Relaxed structures from a DFT study of the aqueous cleavage of the Si-O bond of Si(OH)F2-OSi(OH)3 (a cluster model of SiO2) by HF2⁻; 3 further explicit waters

They can include metastable forms and fragments. Learned potentials proposed many of the starting structures.

The reactants' complex (4 F, 11 H, 8 O and 2 Si atoms, charge -1, singlet), relaxed in B3LYP-D4 in a continuum of water:
25
pbc="F F F"
O 2.274 0.959 0.113
Si 1.826 -0.509 0.634
O 3.084 -1.271 1.339
O 1.189 -1.422 -0.561
O 0.713 -0.402 1.833
Si -0.577 0.311 2.459
O -1.439 1.205 1.455
F -1.46 -0.828 3.155
F -0.117 1.251 3.666
F -0.799 1.22 -2.579
F 0.794 -0.39 -2.915
O -2.413 0.18 -0.67
O 0.279 2.599 -0.53
O -1.42 -2.312 -0.168
H 1.561 1.608 -0.162
H 3.819 -1.571 0.784
H 1.085 -1.033 -1.471
H -1.858 0.802 0.602
H 0.026 0.388 -2.773
H -1.875 0.543 -1.412
H -2.13 -0.765 -0.584
H -0.133 2.171 -1.317
H -0.344 2.409 0.195
H -1.62 -3.034 -0.783
H -0.467 -2.109 -0.309

The products' complex (4 F, 11 H, 8 O and 2 Si atoms, charge -1, singlet), relaxed in B3LYP-D4 in a continuum of water:
25
pbc="F F F"
O -0.689 -1.223 -1.51
Si -1.932 -0.578 -0.651
O -3.384 -1.228 -1.047
O -2.124 0.977 -1.098
O -1.677 -0.803 0.945
Si 0.704 2.635 0.992
O 1.601 1.358 0.447
F -0.726 2.404 1.755
F -0.168 2.734 -0.495
F 1.498 2.598 2.476
F 1.185 4.18 0.762
O 0.939 -0.981 1.674
O 0.92 -2.936 -0.254
O 1.374 0.511 -2.112
H 2.145 -0.023 -2.356
H -3.539 -2.16 -0.834
H -1.41 1.623 -0.904
H -0.747 -0.861 1.281
H 1.303 -0.139 1.304
H 1.21 -1.013 2.604
H 1.031 -2.354 0.535
H -0.142 -1.942 -1.084
H 0.492 -3.739 0.081
H 0.638 -0.136 -2.005
H 1.497 1.095 -0.506

An intermediate (4 F, 11 H, 8 O and 2 Si atoms, charge -1, singlet), relaxed in B3LYP-D4 in a continuum of water:
25
pbc="F F F"
O -1.816 -0.254 -1.19
Si -0.709 -1.445 -1.364
O 0.03 -1.425 -2.819
O -1.5 -2.881 -1.334
O 0.416 -1.31 -0.197
Si 0.571 -1.398 1.445
O -0.265 -0.405 2.501
F -0.658 -2.592 1.561
F 1.816 -0.214 1.396
F 1.654 -2.473 2.035
F 2.134 0.257 -2.848
O -0.577 2.28 2.11
O 1.883 1.425 -0.792
O -0.705 2.141 -0.561
H -1.473 0.652 -0.982
H 0.801 -0.822 -2.918
H -1.781 -3.183 -0.457
H -1.107 -0.779 2.802
H -1.388 2.537 2.574
H 2.037 0.773 -1.927
H -0.46 1.318 2.307
H -1.039 2.957 -0.964
H 1.929 0.796 -0.036
H 0.948 1.767 -0.77
H -0.741 2.278 0.427

An intermediate (4 F, 11 H, 8 O and 2 Si atoms, charge -1, singlet), relaxed in B3LYP-D4 in a continuum of water:
25
pbc="F F F"
O 2.021 0.668 1.564
Si 1.386 -0.768 1.126
O 2.677 -1.786 1.198
O 0.245 -1.196 2.254
O 0.696 -0.698 -0.322
Si -0.426 -1.58 -1.278
O -1.778 -0.313 -0.754
F -0.095 -0.538 -2.597
F 0.688 -2.721 -1.807
F -1.676 -2.282 -2.181
F -0.885 -2.547 0.062
O 0.351 2.611 0.643
O -1.632 0.932 1.527
O 0.444 2.086 -2.019
H 1.497 1.463 1.294
H 2.524 -2.724 1.012
H -0.382 -1.852 1.899
H -2.683 -0.644 -0.865
H -1.725 0.148 0.15
H 0.46 3.561 0.8
H 0.363 2.484 -0.343
H -0.997 1.654 1.305
H -1.122 0.315 2.087
H -0.193 2.585 -2.553
H 0.244 1.142 -2.202

An intermediate (4 F, 11 H, 8 O and 2 Si atoms, charge -1, singlet), relaxed in B3LYP-D4 in a continuum of water:
25
pbc="F F F"
O -2.191 -1.685 -1.484
Si -1.16 -0.413 -1.301
O 0.148 -0.587 -2.273
O -1.903 0.943 -1.906
O -0.769 -0.206 0.231
Si -0.537 -1.12 1.689
O 0.96 -1.794 1.025
F -1.954 -0.46 2.375
F -0.247 -1.964 3.15
F 0.355 0.263 2.364
F -1.47 -2.455 1.09
O 1.456 1.78 0.658
O -0.31 2.981 -0.78
O 2.282 -0.287 -0.585
H -2.18 -2.247 -0.684
H 1.02 -0.499 -1.822
H -2.816 1.11 -1.627
H 0.755 2.255 0.074
H 1.439 -2.325 1.674
H 0.961 1.255 1.37
H 1.891 1.042 0.087
H -0.91 2.351 -1.242
H 0.092 3.516 -1.482
H 1.866 -0.945 0.076
H 3.22 -0.51 -0.676

An intermediate (4 F, 11 H, 8 O and 2 Si atoms, charge -1, singlet), relaxed in B3LYP-D4 in a continuum of water:
25
pbc="F F F"
O -2.476 -1.072 -1.092
Si -1.476 0.214 -1.142
O -0.305 0.088 -2.256
O -2.268 1.577 -1.574
O -0.837 0.367 0.388
Si -0.546 -0.955 1.888
O 0.19 -2.023 0.736
F -1.293 0.226 2.832
F -0.372 -1.988 3.197
F 0.938 -0.201 2.098
F -2.096 -1.58 1.49
O 2.848 1.339 -0.35
O 0.608 2.473 0.642
O 1.807 -1.09 -1.113
H -2.565 -1.473 -0.202
H 0.522 -0.388 -1.977
H -3.11 1.778 -1.138
H -0.289 1.221 0.538
H -0.387 -2.736 0.432
H 2.535 0.448 -0.644
H 3.207 1.756 -1.147
H 1.463 2.148 0.247
H 0.301 3.182 0.056
H 1.263 -1.521 -0.387
H 2.339 -1.79 -1.519
